Relaxed surfaces of NaLuPt6Ag2B2 (P6/mmm)

Miller indices refer to the conventional cell with roughly a = 5.5 Å, c = 7.7 Å. A slab's termination, or an adsorbate's site, needn't be the most stable one. Unless it was free, the lattice is the bulk crystal's, which may come from another functional.

A (0001) slab (4 Ag, 4 B, 2 Lu, 2 Na and 12 Pt atoms), relaxed in r2SCAN with the first 9 atoms held:
24
Lattice="5.4627 0 0 -2.7313 4.7308 0 0 0 28.188" pbc="T T F"
Na 0 0 12.921
Ag 2.731 1.577 12.921
Ag 0 3.154 12.921
Pt 2.731 0 15.267
Pt -1.366 2.365 15.267
Pt 1.366 2.365 15.267
Lu 0 0 16.744
B 2.731 1.577 16.744
B 0 3.154 16.744
Pt 2.731 0 7.613
Pt -1.366 2.365 7.613
Pt 1.366 2.365 7.613
Lu 0 0 9.004
B 2.731 1.577 9.072
B 0 3.154 9.072
Pt 2.731 0 10.593
Pt -1.366 2.365 10.593
Pt 1.366 2.365 10.593
Pt 2.731 0 18.232
Pt -1.366 2.365 18.232
Pt 1.366 2.365 18.232
Na 0 0 20.186
Ag 2.731 1.577 20.592
Ag 0 3.154 20.592

A (0001) slab (8 Ag, 8 B, 4 Lu, 4 Na and 24 Pt atoms), relaxed in r2SCAN:
48
Lattice="5.4627 0 0 0 9.4617 0 0 0 30.5348" pbc="T T F"
Ag 0 6.476 7.666
Ag 2.731 7.491 7.658
Na 0 0.142 8.149
Pt 2.731 0.015 9.922
Pt 1.36 2.35 9.952
Pt 4.103 2.35 9.952
Pt 0 4.714 9.955
Pt 1.354 7.119 10.006
Pt 4.108 7.119 10.006
Lu 2.731 4.703 11.331
B 2.731 1.572 11.4
B 0 3.143 11.413
B 0 6.256 11.45
B 2.731 7.93 11.443
Lu 0 0.057 11.563
Pt 2.731 0.017 12.939
Pt 1.372 2.383 12.942
Pt 4.09 2.383 12.942
Pt 0 4.725 12.943
Pt 1.368 7.095 12.898
Pt 4.095 7.095 12.898
Na 2.731 4.743 15.122
Ag 0 6.338 15.25
Ag 2.731 7.869 15.247
Ag 2.731 1.607 15.285
Ag 0 3.138 15.288
Na 0 0.012 15.412
Pt 1.363 2.364 17.637
Pt 4.099 2.364 17.637
Pt 0 4.748 17.596
Pt 1.359 7.114 17.592
Pt 4.104 7.114 17.592
Pt 2.731 9.456 17.591
Lu 2.731 4.788 18.972
B 2.731 1.525 19.085
B 0 3.199 19.092
B 0 6.303 19.135
B 2.731 7.874 19.122
Lu 0 9.434 19.204
Pt 1.377 2.388 20.529
Pt 4.086 2.388 20.529
Pt 0 4.746 20.613
Pt 1.372 7.081 20.583
Pt 4.091 7.081 20.583
Pt 2.731 9.445 20.58
Na 2.731 4.873 22.386
Ag 2.731 1.746 22.869
Ag 0 2.76 22.877

A (10-13) slab (10 Ag, 10 B, 5 Lu, 5 Na and 30 Pt atoms), relaxed in r2SCAN with the first 24 atoms held:
60
Lattice="5.4627 0 0 2.7313 16.1217 0 0 0 27.3866" pbc="T T F"
Pt 4.097 10.988 11.556
Pt 6.828 10.988 11.556
Lu 5.463 13.771 11.734
Pt 1.366 0.432 11.912
Pt 4.097 0.432 11.912
Ag 2.731 5.016 12.108
B 2.731 12.383 12.482
Pt 5.463 8.905 12.678
Na 5.463 3.628 12.856
Pt 2.731 14.471 13.034
B 5.463 10.994 13.23
Ag 2.731 2.239 13.604
Pt 1.366 6.823 13.8
Pt 4.097 6.823 13.8
Lu 2.731 9.606 13.978
Pt 4.097 12.389 14.156
Pt 6.828 12.389 14.156
Ag 5.463 0.851 14.352
B 5.463 8.218 14.726
Pt 2.731 4.741 14.922
Na 5.463 15.585 15.1
Pt 5.463 10.307 15.278
B 2.731 6.83 15.474
Ag 2.731 14.196 15.848
Ag 2.731 13.266 7.716
Pt 2.731 1.338 8.301
Na 5.463 12.222 8.725
B 2.731 3.272 8.843
Ag 2.731 10.56 9.118
Pt 4.106 15.172 9.278
Pt 6.819 15.172 9.278
Lu 5.463 1.889 9.599
Pt 1.301 4.453 9.733
Pt 4.162 4.453 9.733
Ag 5.463 9.202 9.839
B 2.731 0.434 10.188
Pt 2.731 13.093 10.436
Pt 2.731 2.521 10.912
Na 2.731 7.852 10.867
B 2.731 15.195 10.943
Ag 5.463 6.448 11.219
Pt 1.362 2.697 15.999
Pt 4.1 2.697 15.999
Lu 5.463 5.467 16.36
Pt 4.087 8.244 16.399
Pt 6.838 8.244 16.399
Ag 5.463 12.799 16.728
Pt 5.463 0.612 17.023
B 2.731 4.088 17.024
Na 2.731 11.296 17.061
Pt 2.731 6.167 17.546
B 5.463 2.74 17.714
Ag 5.463 10.12 18.009
Pt 4.165 14.811 18.21
Pt 6.76 14.811 18.21
Lu 2.731 1.291 18.282
Pt 1.363 4.089 18.676
Pt 4.099 4.089 18.676
B 2.731 15.986 19.09
Pt 5.463 1.813 19.602
